Relaxed surfaces of YLa2Te4 (I-42d)

Miller indices refer to the conventional cell with roughly a = 9.4 Å, c = 9.6 Å. A slab's termination, or an adsorbate's site, needn't be the most stable one. Unless it was free, the lattice is the bulk crystal's, which may come from another functional.

A (112) slab (12 La, 24 Te and 6 Y atoms), relaxed in RPBE with the first 18 atoms held:
42
Lattice="8.3799 0 0 0 13.5948 0 0 0 27.4044" pbc="T T F"
Te 6.394 1.729 11.634
Te 2.204 8.467 11.634
Te 0.869 4.14 11.795
Te 5.059 6.056 11.795
Te 3.406 11.925 12.501
Te 7.596 11.865 12.501
La 1.11 0.877 12.918
La 5.3 9.319 12.918
Te 3.675 2.657 13.818
Te 7.865 7.539 13.818
La 6.723 4.276 13.944
La 2.533 5.92 13.944
Y 5.295 0 14.425
Y 1.105 10.196 14.425
Te 7.717 1.669 15.609
Te 3.527 8.527 15.609
Te 6.383 10.937 15.771
Te 2.193 12.853 15.771
Te 3.428 10.502 7.909
Te 7.618 13.288 7.909
Te 6.061 4.904 8.486
Te 1.871 5.292 8.486
La 8.242 2.621 9.048
La 4.052 7.575 9.048
Te 2.584 0.89 9.775
Te 6.774 9.306 9.775
La 1.147 11.43 9.827
La 5.337 12.361 9.827
Y 3.802 3.582 10.524
Y 7.992 6.614 10.524
La 2.474 2.398 16.943
Te 4.718 5.008 16.895
Te 0.528 5.188 16.895
La 6.664 7.798 16.943
La 3.816 10.964 17.823
La 8.006 12.827 17.823
Y 6.832 3.024 18.07
Y 2.642 7.172 18.07
Te 4.984 0.547 18.216
Te 0.794 9.649 18.216
Te 0.699 1.694 19.575
Te 4.889 8.502 19.575

A (112) slab (12 La, 24 Te and 6 Y atoms), relaxed in RPBE with the first 22 atoms held:
42
Lattice="8.3799 0 0 0 13.5948 0 0 0 27.4044" pbc="T T F"
Te 0.699 1.694 6.579
Te 4.889 8.502 6.579
Te 4.984 0.547 7.938
Te 0.794 9.649 7.938
Y 6.832 3.024 8.085
Y 2.642 7.172 8.085
La 3.816 10.964 8.331
La 8.006 12.827 8.331
La 2.474 2.398 9.212
La 6.664 7.798 9.212
Te 4.718 5.008 9.259
Te 0.528 5.188 9.259
Te 6.383 10.937 10.384
Te 2.193 12.853 10.384
Te 7.717 1.669 10.545
Te 3.527 8.527 10.545
Y 5.295 0 11.73
Y 1.105 10.196 11.73
La 6.723 4.276 12.211
La 2.533 5.92 12.211
Te 3.675 2.657 12.336
Te 7.865 7.539 12.336
La 1.144 0.834 13.26
La 5.334 9.362 13.26
Te 3.362 11.918 13.664
Te 7.552 11.873 13.664
Te 0.846 4.053 14.212
Te 5.036 6.143 14.212
Te 6.333 1.669 14.582
Te 2.143 8.527 14.582
Y 3.8 3.602 15.536
Y 7.99 6.594 15.536
La 1.125 11.436 16.35
La 5.315 12.355 16.35
Te 2.575 0.91 16.385
Te 6.765 9.286 16.385
La 8.224 2.62 17.064
La 4.034 7.576 17.064
Te 6.037 4.917 17.555
Te 1.847 5.279 17.555
Te 3.41 10.487 18.26
Te 7.6 13.304 18.26
